Relaxed crystal structures

UC5O6N2H2 (C2/c), relaxed in r2SCAN+rVV10:
{"group": "C2/c", "cell": {"a": 19.974, "b": 6.759, "c": 13.601, "beta": 123.8}, "sites": [["U", "8f", 0.1308, 0.0913, 0.4955], ["C", "8f", 0.0986, 0.4924, 0.1284], ["C", "8f", 0.1121, 0.387, 0.7885], ["C", "8f", 0.1204, 0.2376, 0.7266], ["C", "8f", 0.1227, 0.4038, 0.9036], ["C", "8f", 0.1343, 0.0244, 0.742], ["O", "8f", 0.0247, 0.0644, 0.4069], ["O", "8f", 0.1143, 0.4246, 0.4321], ["O", "8f", 0.1347, 0.0675, 0.3233], ["O", "8f", 0.1394, 0.2528, 0.9678], ["O", "8f", 0.1435, 0.0592, 0.1672], ["O", "8f", 0.2366, 0.1176, 0.5841], ["N", "8f", 0.0976, 0.4462, 0.2229], ["N", "8f", 0.1121, 0.3159, 0.6276], ["H", "8f", 0.0918, 0.3851, 0.0652], ["H", "8f", 0.0998, 0.3055, 0.2528]]}

U(C2O4)2·2H2O (C2/c), relaxed in r2SCAN+rVV10:
{"group": "C2/c", "cell": {"a": 9.986, "b": 8.456, "c": 9.539, "beta": 89.85}, "sites": [["U", "4e", 0, 0.2458, 0.25], ["H", "8f", 0.2117, 0.1332, 0.7699], ["H", "8f", 0.2055, 0.2559, 0.6443], ["C", "8f", 0.0531, 0.4558, 0.5418], ["C", "8f", 0.067, 0.0337, 0.9749], ["O", "8f", 0.0912, 0.325, 0.4952], ["O", "8f", 0.0938, 0.4773, 0.1508], ["O", "8f", 0.1063, 0.0139, 0.3564], ["O", "8f", 0.1252, 0.1278, 0.0545], ["O", "8f", 0.2462, 0.2732, 0.2711]]}

CdC4HO4N3·2H2O (P21/c), relaxed in r2SCAN+rVV10:
{"group": "P2_1/c", "cell": {"a": 8.53, "b": 6.743, "c": 13.418, "beta": 103.07}, "sites": [["Cd", "4e", 0.236, 0.3758, 0.214], ["N", "4e", 0.3505, 0.7475, 0.4004], ["N", "4e", 0.3093, 0.7856, 0.4878], ["N", "4e", 0.3291, 0.5583, 0.3815], ["C", "4e", 0.2636, 0.6198, 0.5288], ["C", "4e", 0.2773, 0.4719, 0.4595], ["C", "4e", 0.2118, 0.6229, 0.6274], ["C", "4e", 0.2427, 0.2563, 0.4523], ["O", "4e", 0.1542, 0.7817, 0.6528], ["O", "4e", 0.2424, 0.1562, 0.5315], ["O", "4e", 0.2316, 0.4663, 0.6792], ["O", "4e", 0.2207, 0.1843, 0.3636], ["O", "4e", 0.4731, 0.4876, 0.1959], ["O", "4e", 0.9737, 0.3611, 0.1899], ["H", "4e", 0.2917, 0.9333, 0.5098], ["H", "4e", 0.5349, 0.4049, 0.1572], ["H", "4e", 0.5542, 0.5231, 0.2567], ["H", "4e", 0.908, 0.4809, 0.1701], ["H", "4e", 0.933, 0.3028, 0.2464]]}

ZnC4H2O4·2H2O (Cc), relaxed in r2SCAN+rVV10:
{"group": "Cc", "cell": {"a": 5.699, "b": 15.914, "c": 6.674, "beta": 91.31}, "sites": [["Zn", "4a", -0.0248, 0.3229, -0.0324], ["O", "4a", 0.4385, 0.3032, 0.4796], ["O", "4a", 0.1552, 0.302, 0.246], ["O", "4a", 0.6777, 0.3534, 0.103], ["O", "4a", 0.8752, 0.4731, 0.0987], ["O", "4a", 0.8759, 0.3622, 0.679], ["O", "4a", 0.2979, 0.3402, 0.8638], ["C", "4a", 0.3048, 0.3399, 0.35], ["C", "4a", 0.3272, 0.4329, 0.336], ["C", "4a", 0.5024, 0.4733, 0.2483], ["C", "4a", 0.6971, 0.4319, 0.1457], ["H", "4a", 0.1874, 0.4686, 0.4043], ["H", "4a", 0.5045, 0.5413, 0.2504], ["H", "4a", 0.7371, 0.3384, 0.6129], ["H", "4a", 0.875, 0.4236, 0.6516], ["H", "4a", 0.3365, 0.3185, 0.732], ["H", "4a", 0.4351, 0.3324, 0.9538]]}

BaC2O2N4·3H2O (Pnma), relaxed in r2SCAN+rVV10:
{"group": "Pnma", "cell": {"a": 9.011, "b": 7.113, "c": 12.173}, "sites": [["Ba", "4c", 0.131, 0.25, 0.3224], ["O", "4c", 0.1289, 0.25, 0.554], ["O", "4c", 0.4393, 0.25, 0.3761], ["O", "4c", 0.8187, 0.25, 0.3712], ["O", "8d", 0.2079, 0.5914, 0.4248], ["C", "4c", 0.1884, 0.75, 0.3816], ["C", "4c", 0.1292, 0.75, 0.267], ["N", "8d", 0.0977, 0.5953, 0.2092], ["N", "8d", 0.0465, 0.6569, 0.113], ["H", "4c", 0.2354, 0.25, 0.5639], ["H", "4c", 0.0884, 0.25, 0.6271], ["H", "8d", 0.462, 0.1416, 0.4219], ["H", "8d", 0.8008, 0.1462, 0.4228]]}

LiH5C3O4 (P21/c), relaxed in r2SCAN+rVV10:
{"group": "P2_1/c", "cell": {"a": 4.982, "b": 11.395, "c": 8.69, "beta": 106.86}, "sites": [["Li", "4e", 0.1816, 0.1004, 0.2222], ["H", "4e", 0.2181, 0.61, 0.644], ["H", "4e", 0.2963, 0.0921, 0.7637], ["H", "4e", 0.3052, 0.6956, 0.232], ["H", "4e", 0.3383, 0.0241, 0.5885], ["H", "4e", 0.4475, 0.7105, 0.9757], ["C", "4e", 0.1176, 0.2366, 0.4913], ["C", "4e", 0.4238, 0.0909, 0.6797], ["C", "4e", 0.4113, 0.211, 0.6006], ["O", "4e", -0.0104, 0.175, 0.0215], ["O", "4e", 0.0205, 0.1673, 0.3757], ["O", "4e", 0.294, 0.5599, 0.7397], ["O", "4e", 0.5111, 0.6992, 0.2825]]}

LiH5C3O4 (P21/c), relaxed in r2SCAN+rVV10:
{"group": "P2_1/c", "cell": {"a": 5.243, "b": 5.157, "c": 16.143, "beta": 95.93}, "sites": [["Li", "4e", 0.8241, 0.9743, 0.186], ["C", "4e", 0.3145, 0.0819, 0.1464], ["C", "4e", 0.3138, 0.7856, 0.1376], ["C", "4e", 0.2493, 0.7185, 0.0459], ["O", "4e", 0.1001, 0.1883, 0.1503], ["O", "4e", 0.5263, 0.1932, 0.1442], ["O", "4e", 0.1233, 0.6862, 0.1856], ["O", "4e", 0.5598, 0.6983, 0.1676], ["H", "4e", 0.5621, 0.5074, 0.1586], ["H", "4e", 0.0924, 0.5036, 0.1666], ["H", "4e", 0.2583, 0.5091, 0.0374], ["H", "4e", 0.3855, 0.8088, 0.0081], ["H", "4e", 0.0568, 0.7853, 0.024]]}

LiH5C3O4 (P21/c), relaxed in rev-vdW-DF2:
{"group": "P2_1/c", "cell": {"a": 5.29, "b": 5.196, "c": 16.439, "beta": 95.6}, "sites": [["Li", "4e", 0.8253, 0.9631, 0.1841], ["C", "4e", 0.3165, 0.0753, 0.1467], ["C", "4e", 0.3142, 0.7802, 0.137], ["C", "4e", 0.2528, 0.7157, 0.0463], ["O", "4e", 0.1031, 0.1824, 0.1513], ["O", "4e", 0.5284, 0.1859, 0.1448], ["O", "4e", 0.122, 0.6812, 0.1839], ["O", "4e", 0.5584, 0.6909, 0.1667], ["H", "4e", 0.5599, 0.4986, 0.158], ["H", "4e", 0.095, 0.4959, 0.1663], ["H", "4e", 0.2569, 0.5059, 0.0375], ["H", "4e", 0.3932, 0.8031, 0.0096], ["H", "4e", 0.0629, 0.7874, 0.024]]}
